Relaxed structures from a DFT study of cyclo[CH2CH2CH2CHCHCH] adsorbed on Rh(211)

They can include metastable forms and reference structures, such as a clean host or a free molecule. Learned potentials proposed many of the starting structures, and made any amorphous part.

A slab (C6H9Rh72), relaxed in rev-vdW-DF2 with the first 36 atoms held:
87
Lattice="10.4379 0 0 -2.0876 10.227 0 0 0 25" pbc="T T F"
Rh 9.394 0.852 6
Rh 7.307 2.557 6
Rh 5.219 4.261 6
Rh 3.131 5.966 6
Rh 1.044 7.67 6
Rh -1.044 9.375 6
Rh 3.479 0 6.778
Rh 1.392 1.704 6.778
Rh -0.696 3.409 6.778
Rh 7.654 5.114 6.778
Rh 5.567 6.818 6.778
Rh 3.479 8.523 6.778
Rh 5.915 0.852 7.556
Rh 3.827 2.557 7.556
Rh 1.74 4.261 7.556
Rh -0.348 5.966 7.556
Rh 8.002 7.67 7.556
Rh 5.915 9.375 7.556
Rh 0 0 8.334
Rh 8.35 1.704 8.334
Rh 6.263 3.409 8.334
Rh 4.175 5.114 8.334
Rh 2.088 6.818 8.334
Rh 0 8.523 8.334
Rh 2.436 0.852 9.112
Rh 0.348 2.557 9.112
Rh 8.698 4.261 9.112
Rh 6.611 5.966 9.112
Rh 4.523 7.67 9.112
Rh 2.436 9.375 9.112
Rh 6.959 0 9.89
Rh 4.871 1.704 9.89
Rh 2.783 3.409 9.89
Rh 0.696 5.114 9.89
Rh -1.392 6.818 9.89
Rh 6.959 8.523 9.89
Rh 9.382 0.838 10.657
Rh 7.291 2.544 10.657
Rh 5.207 4.247 10.656
Rh 3.121 5.953 10.658
Rh 1.033 7.656 10.656
Rh -1.053 9.357 10.657
Rh 1.375 1.681 11.396
Rh 9.722 3.388 11.397
Rh 7.634 5.095 11.398
Rh 5.548 6.8 11.401
Rh 3.465 8.5 11.402
Rh 1.378 10.203 11.399
Rh 5.928 0.839 12.201
Rh 3.833 2.55 12.181
Rh 1.741 4.262 12.176
Rh -0.355 5.97 12.181
Rh 7.986 7.681 12.202
Rh 5.918 9.379 12.188
Rh 0 0.005 13.03
Rh 8.355 1.705 13.031
Rh 6.264 3.403 13.042
Rh 4.175 5.112 13.043
Rh 2.086 6.817 13.042
Rh -0.005 8.523 13.042
Rh 2.424 0.844 13.696
Rh 0.344 2.552 13.694
Rh 8.693 4.248 13.695
Rh 6.607 5.946 13.694
Rh 4.516 7.66 13.698
Rh 2.418 9.367 13.694
Rh 4.816 1.669 14.415
Rh 2.745 3.368 14.415
Rh 0.664 5.068 14.415
Rh 9.023 6.756 14.415
Rh 6.949 8.483 14.47
Rh 4.833 10.204 14.469
H 4.35 7.43 15.957
H 9.127 0.496 16.233
C 6.353 9.881 16.358
C 6.915 8.574 16.581
C 4.957 10.172 16.577
H 6.825 0.987 16.849
H 7.981 8.565 16.849
H 6.397 6.516 16.994
C 4.571 7.7 17.019
H 3.046 9.252 16.999
C 6.067 7.529 17.278
C 4.105 9.132 17.279
H 3.991 6.99 17.628
H 6.255 7.62 18.368
H 4.162 9.335 18.368

A slab (C6H9Rh72), relaxed in rev-vdW-DF2 with the first 36 atoms held:
87
Lattice="10.4379 0 0 -2.0876 10.227 0 0 0 25" pbc="T T F"
Rh 9.394 0.852 6
Rh 7.307 2.557 6
Rh 5.219 4.261 6
Rh 3.131 5.966 6
Rh 1.044 7.67 6
Rh -1.044 9.375 6
Rh 3.479 0 6.778
Rh 1.392 1.704 6.778
Rh -0.696 3.409 6.778
Rh 7.654 5.114 6.778
Rh 5.567 6.818 6.778
Rh 3.479 8.523 6.778
Rh 5.915 0.852 7.556
Rh 3.827 2.557 7.556
Rh 1.74 4.261 7.556
Rh -0.348 5.966 7.556
Rh 8.002 7.67 7.556
Rh 5.915 9.375 7.556
Rh 0 0 8.334
Rh 8.35 1.704 8.334
Rh 6.263 3.409 8.334
Rh 4.175 5.114 8.334
Rh 2.088 6.818 8.334
Rh 0 8.523 8.334
Rh 2.436 0.852 9.112
Rh 0.348 2.557 9.112
Rh 8.698 4.261 9.112
Rh 6.611 5.966 9.112
Rh 4.523 7.67 9.112
Rh 2.436 9.375 9.112
Rh 6.959 0 9.89
Rh 4.871 1.704 9.89
Rh 2.783 3.409 9.89
Rh 0.696 5.114 9.89
Rh -1.392 6.818 9.89
Rh 6.959 8.523 9.89
Rh 9.382 0.838 10.657
Rh 7.29 2.544 10.657
Rh 5.207 4.248 10.656
Rh 3.121 5.953 10.658
Rh 1.033 7.656 10.656
Rh -1.053 9.357 10.657
Rh 1.375 1.681 11.397
Rh 9.722 3.388 11.397
Rh 7.633 5.095 11.399
Rh 5.547 6.8 11.402
Rh 3.465 8.5 11.402
Rh 1.378 10.203 11.399
Rh 5.928 0.839 12.202
Rh 3.833 2.55 12.181
Rh 1.74 4.262 12.176
Rh -0.356 5.971 12.181
Rh 7.987 7.681 12.201
Rh 5.918 9.379 12.188
Rh 0 0.005 13.03
Rh 8.355 1.706 13.03
Rh 6.264 3.405 13.042
Rh 4.175 5.112 13.043
Rh 2.086 6.818 13.043
Rh -0.006 8.523 13.042
Rh 2.423 0.845 13.695
Rh 0.344 2.552 13.694
Rh 8.693 4.249 13.696
Rh 6.606 5.948 13.695
Rh 4.515 7.661 13.698
Rh 2.417 9.367 13.694
Rh 4.815 1.67 14.415
Rh 2.745 3.368 14.415
Rh 0.663 5.068 14.415
Rh 9.022 6.757 14.415
Rh 6.946 8.485 14.469
Rh 4.832 10.208 14.47
H 4.353 7.44 15.961
H 9.094 0.532 16.228
C 6.327 9.911 16.357
C 6.904 8.608 16.577
C 4.931 10.189 16.582
H 7.97 8.611 16.845
H 6.788 1.002 16.85
H 6.407 6.548 17.006
C 4.57 7.714 17.023
H 3.028 9.249 16.996
C 6.067 7.559 17.283
C 4.087 9.141 17.28
H 3.996 6.997 17.631
H 6.254 7.661 18.372
H 4.138 9.345 18.37

A slab (C6H9Rh72), relaxed in rev-vdW-DF2 with the first 36 atoms held:
87
Lattice="10.4379 0 0 -2.0876 10.227 0 0 0 25" pbc="T T F"
Rh 9.394 0.852 6
Rh 7.307 2.557 6
Rh 5.219 4.261 6
Rh 3.131 5.966 6
Rh 1.044 7.67 6
Rh -1.044 9.375 6
Rh 3.479 0 6.778
Rh 1.392 1.704 6.778
Rh -0.696 3.409 6.778
Rh 7.654 5.114 6.778
Rh 5.567 6.818 6.778
Rh 3.479 8.523 6.778
Rh 5.915 0.852 7.556
Rh 3.827 2.557 7.556
Rh 1.74 4.261 7.556
Rh -0.348 5.966 7.556
Rh 8.002 7.67 7.556
Rh 5.915 9.375 7.556
Rh 0 0 8.334
Rh 8.35 1.704 8.334
Rh 6.263 3.409 8.334
Rh 4.175 5.114 8.334
Rh 2.088 6.818 8.334
Rh 0 8.523 8.334
Rh 2.436 0.852 9.112
Rh 0.348 2.557 9.112
Rh 8.698 4.261 9.112
Rh 6.611 5.966 9.112
Rh 4.523 7.67 9.112
Rh 2.436 9.375 9.112
Rh 6.959 0 9.89
Rh 4.871 1.704 9.89
Rh 2.783 3.409 9.89
Rh 0.696 5.114 9.89
Rh -1.392 6.818 9.89
Rh 6.959 8.523 9.89
Rh 9.378 0.839 10.655
Rh 7.295 2.543 10.655
Rh 5.208 4.247 10.659
Rh 3.121 5.951 10.655
Rh 1.034 7.651 10.655
Rh -1.056 9.36 10.655
Rh 1.371 1.683 11.395
Rh 9.722 3.391 11.396
Rh 7.635 5.093 11.399
Rh 5.551 6.795 11.399
Rh 3.466 8.499 11.396
Rh 1.375 10.202 11.395
Rh 5.92 0.846 12.18
Rh 3.825 2.553 12.175
Rh 1.733 4.264 12.18
Rh -0.363 5.98 12.208
Rh 8.008 7.677 12.194
Rh 5.932 9.363 12.208
Rh 10.434 0.001 13.02
Rh 8.352 1.706 13.041
Rh 6.261 3.405 13.043
Rh 4.171 5.111 13.043
Rh 2.088 6.82 13.041
Rh 0.002 8.519 13.02
Rh 2.431 0.846 13.695
Rh 0.342 2.547 13.692
Rh 8.693 4.24 13.698
Rh 6.592 5.943 13.685
Rh 4.504 7.661 13.698
Rh 2.428 9.367 13.692
Rh 4.834 1.663 14.416
Rh 2.751 3.365 14.416
Rh 0.677 5.059 14.415
Rh 4.822 10.197 14.415
Rh 9.022 6.765 14.478
Rh 6.912 8.485 14.477
H -0.704 9.799 15.47
H 9.9 0.625 16.549
C -1.198 7.168 16.547
C 7.824 7.427 16.482
H 0.735 8.138 16.532
C 7.272 8.758 16.546
H 7.143 6.584 16.631
C -0.796 9.68 16.574
H -0.925 6.182 16.948
H 6.251 8.815 16.948
H 1.923 0.234 17.024
C -0.272 8.296 16.954
C 8.18 9.897 16.961
H -0.155 8.238 18.056
H 8.103 9.989 18.064

A slab (C6H9Rh72), relaxed in rev-vdW-DF2 with the first 36 atoms held:
87
Lattice="10.4379 0 0 -2.0876 10.227 0 0 0 25" pbc="T T F"
Rh 9.394 0.852 6
Rh 7.307 2.557 6
Rh 5.219 4.261 6
Rh 3.131 5.966 6
Rh 1.044 7.67 6
Rh -1.044 9.375 6
Rh 3.479 0 6.778
Rh 1.392 1.704 6.778
Rh -0.696 3.409 6.778
Rh 7.654 5.114 6.778
Rh 5.567 6.818 6.778
Rh 3.479 8.523 6.778
Rh 5.915 0.852 7.556
Rh 3.827 2.557 7.556
Rh 1.74 4.261 7.556
Rh -0.348 5.966 7.556
Rh 8.002 7.67 7.556
Rh 5.915 9.375 7.556
Rh 0 0 8.334
Rh 8.35 1.704 8.334
Rh 6.263 3.409 8.334
Rh 4.175 5.114 8.334
Rh 2.088 6.818 8.334
Rh 0 8.523 8.334
Rh 2.436 0.852 9.112
Rh 0.348 2.557 9.112
Rh 8.698 4.261 9.112
Rh 6.611 5.966 9.112
Rh 4.523 7.67 9.112
Rh 2.436 9.375 9.112
Rh 6.959 0 9.89
Rh 4.871 1.704 9.89
Rh 2.783 3.409 9.89
Rh 0.696 5.114 9.89
Rh -1.392 6.818 9.89
Rh 6.959 8.523 9.89
Rh 9.383 0.838 10.655
Rh 7.297 2.538 10.655
Rh 5.207 4.247 10.655
Rh 3.115 5.952 10.655
Rh 1.032 7.657 10.655
Rh -1.055 9.361 10.659
Rh 1.375 1.682 11.399
Rh 9.729 3.385 11.396
Rh 7.637 5.089 11.395
Rh 5.546 6.796 11.395
Rh 3.459 8.505 11.396
Rh 1.372 10.207 11.399
Rh 5.9 0.867 12.207
Rh 3.832 2.564 12.194
Rh 1.757 4.249 12.208
Rh -0.343 5.96 12.18
Rh 8 7.667 12.175
Rh 5.908 9.378 12.18
Rh 8.351 1.706 13.041
Rh 6.264 3.405 13.021
Rh 4.172 5.115 13.02
Rh 2.089 6.819 13.04
Rh -0.002 8.518 13.043
Rh 8.346 10.224 13.043
Rh 2.417 0.829 13.685
Rh 0.328 2.547 13.698
Rh 8.69 4.253 13.692
Rh 6.605 5.96 13.696
Rh 4.517 7.661 13.692
Rh 2.43 9.354 13.698
Rh 0.646 5.084 14.414
Rh 9.009 6.777 14.416
Rh 6.925 8.478 14.416
Rh 4.851 10.173 14.415
Rh 4.841 1.649 14.477
Rh 2.735 3.376 14.478
H 5.569 4.667 15.476
C 5.014 2.054 16.547
C 3.601 2.341 16.481
C 3.077 3.681 16.548
H 3.659 5.763 16.526
H 2.904 1.51 16.627
H 6.966 2.985 16.566
C 5.465 4.556 16.579
H 5.263 1.062 16.948
H 2.056 3.76 16.946
C 5.955 3.163 16.971
C 4.005 4.807 16.954
H 6.11 5.326 17.03
H 6.05 3.104 18.075
H 3.921 4.915 18.055

A slab (C6H9Rh72), relaxed in rev-vdW-DF2 with the first 36 atoms held:
87
Lattice="10.4379 0 0 -2.0876 10.227 0 0 0 25" pbc="T T F"
Rh 9.394 0.852 6
Rh 7.307 2.557 6
Rh 5.219 4.261 6
Rh 3.131 5.966 6
Rh 1.044 7.67 6
Rh -1.044 9.375 6
Rh 3.479 0 6.778
Rh 1.392 1.704 6.778
Rh -0.696 3.409 6.778
Rh 7.654 5.114 6.778
Rh 5.567 6.818 6.778
Rh 3.479 8.523 6.778
Rh 5.915 0.852 7.556
Rh 3.827 2.557 7.556
Rh 1.74 4.261 7.556
Rh -0.348 5.966 7.556
Rh 8.002 7.67 7.556
Rh 5.915 9.375 7.556
Rh 0 0 8.334
Rh 8.35 1.704 8.334
Rh 6.263 3.409 8.334
Rh 4.175 5.114 8.334
Rh 2.088 6.818 8.334
Rh 0 8.523 8.334
Rh 2.436 0.852 9.112
Rh 0.348 2.557 9.112
Rh 8.698 4.261 9.112
Rh 6.611 5.966 9.112
Rh 4.523 7.67 9.112
Rh 2.436 9.375 9.112
Rh 6.959 0 9.89
Rh 4.871 1.704 9.89
Rh 2.783 3.409 9.89
Rh 0.696 5.114 9.89
Rh -1.392 6.818 9.89
Rh 6.959 8.523 9.89
Rh 9.382 0.839 10.655
Rh 7.296 2.543 10.659
Rh 5.208 4.247 10.655
Rh 3.122 5.947 10.655
Rh 1.032 7.655 10.655
Rh -1.06 9.362 10.655
Rh 1.371 1.687 11.396
Rh 9.723 3.388 11.399
Rh 7.639 5.09 11.399
Rh 5.554 6.794 11.396
Rh 3.462 8.498 11.395
Rh 1.371 10.205 11.395
Rh 5.912 0.849 12.175
Rh 3.821 2.56 12.18
Rh 1.723 4.276 12.208
Rh -0.342 5.972 12.194
Rh 8.019 7.66 12.206
Rh 5.919 9.369 12.18
Rh 0.002 0.001 13.041
Rh 8.349 1.701 13.044
Rh 6.259 3.406 13.043
Rh 4.176 5.116 13.04
Rh 2.09 6.815 13.019
Rh -0.004 8.522 13.021
Rh 2.43 0.843 13.692
Rh 0.343 2.536 13.698
Rh 8.68 4.239 13.686
Rh 6.592 5.957 13.698
Rh 4.515 7.662 13.692
Rh 2.431 9.369 13.696
Rh 4.838 1.66 14.416
Rh 2.765 3.354 14.414
Rh 6.91 8.492 14.415
Rh 4.835 10.186 14.416
Rh 0.678 5.062 14.481
Rh 9 6.775 14.475
H 1.381 8.102 15.474
C -0.475 5.682 16.484
H 2.856 6.462 16.509
C -1.056 7.004 16.543
H 9.297 4.827 16.633
C 0.944 5.454 16.55
C 1.296 7.973 16.577
H -0.557 9.108 16.572
H 1.24 4.473 16.946
C 1.852 6.599 16.946
H 8.361 7.037 16.947
C -0.169 8.156 16.971
H 1.912 8.766 17.029
H 1.986 6.541 18.046
H -0.244 8.232 18.076
